Relaxed crystal structures

ScIn2Te4 (Cmmm), relaxed in r2SCAN:
{"group": "Cmmm", "cell": {"a": 8.745, "b": 12.03, "c": 4.255}, "sites": [["Sc", "2a", 0, 0, 0], ["In", "4f", 0.25, 0.25, 0.5], ["Te", "4h", 0.2355, 0, 0.5], ["Te", "4i", 0, 0.246, 0]]}

Ti4In2N (I41/amd), relaxed in r2SCAN:
{"group": "I4_1/amd", "origin": 2, "cell": {"a": 4.112, "c": 26.398}, "sites": [["Ti", "8e", 0, 0.25, 0.1241], ["Ti", "8e", 0, 0.25, 0.7937], ["In", "8e", 0, 0.25, 0.2938], ["N", "4a", 0, 0.75, 0.125]]}

KHg4In2 (I4/mmm), relaxed in r2SCAN:
{"group": "I4/mmm", "cell": {"a": 7.973, "c": 6.04}, "sites": [["K", "2a", 0, 0, 0], ["In", "4d", 0, 0.5, 0.25], ["Hg", "8h", 0.3053, 0.3053, 0]]}

SrHg4In2 (I4/mmm), relaxed in r2SCAN:
{"group": "I4/mmm", "cell": {"a": 7.992, "c": 5.781}, "sites": [["Sr", "2a", 0, 0, 0], ["In", "4d", 0, 0.5, 0.25], ["Hg", "8h", 0.3082, 0.3082, 0]]}

In2CrTe4 (C2), relaxed in r2SCAN:
{"group": "C2", "cell": {"a": 8.661, "b": 12.917, "c": 5.78, "beta": 131.34}, "sites": [["In", "2a", 0, 0, 0], ["In", "2b", 0, 0.2577, 0.5], ["Cr", "2a", 0, 0.4987, 0], ["Te", "4c", 0.2296, 0.631, 0.4872], ["Te", "4c", 0.23, 0.8657, 0.934]]}

SrIn2Pb4 (P-1), relaxed in r2SCAN:
{"group": "P-1", "cell": {"a": 5.716, "b": 6.37, "c": 6.295, "alpha": 94.97, "beta": 108.99, "gamma": 94.51}, "sites": [["Sr", "1a", 0, 0, 0], ["In", "2i", 0.5957, 0.3253, 0.1581], ["Pb", "2i", 0.1649, 0.5302, 0.2958], ["Pb", "2i", 0.3225, 0.1248, 0.6148]]}

CaIn2Pb4 (P-1), relaxed in r2SCAN:
{"group": "P-1", "cell": {"a": 5.736, "b": 6.18, "c": 6.208, "alpha": 97.48, "beta": 107.62, "gamma": 94.31}, "sites": [["Ca", "1a", 0, 0, 0], ["In", "2i", 0.5854, 0.3095, 0.1489], ["Pb", "2i", 0.1557, 0.5425, 0.2824], ["Pb", "2i", 0.3004, 0.1272, 0.6004]]}

Mg4In2N (Cmmm), relaxed in r2SCAN:
{"group": "Cmmm", "cell": {"a": 13.17, "b": 4.434, "c": 4.352}, "sites": [["N", "2a", 0, 0, 0], ["Mg", "2b", 0.5, 0, 0], ["Mg", "2d", 0, 0, 0.5], ["Mg", "4g", 0.1611, 0, 0], ["In", "4h", 0.3253, 0, 0.5]]}

Mg4In2N (I41/amd), relaxed in revTPSS:
{"group": "I4_1/amd", "origin": 2, "cell": {"a": 4.396, "c": 26.248}, "sites": [["Mg", "8e", 0, 0.25, 0.1235], ["Mg", "8e", 0, 0.25, 0.7937], ["In", "8e", 0, 0.25, 0.2877], ["N", "4a", 0, 0.75, 0.125]]}

Ni4In2N (I41/amd), relaxed in r2SCAN:
{"group": "I4_1/amd", "origin": 2, "cell": {"a": 3.812, "c": 24.074}, "sites": [["Ni", "8e", 0, 0.25, 0.1255], ["Ni", "8e", 0, 0.25, 0.795], ["In", "8e", 0, 0.25, 0.2953], ["N", "4a", 0, 0.75, 0.125]]}
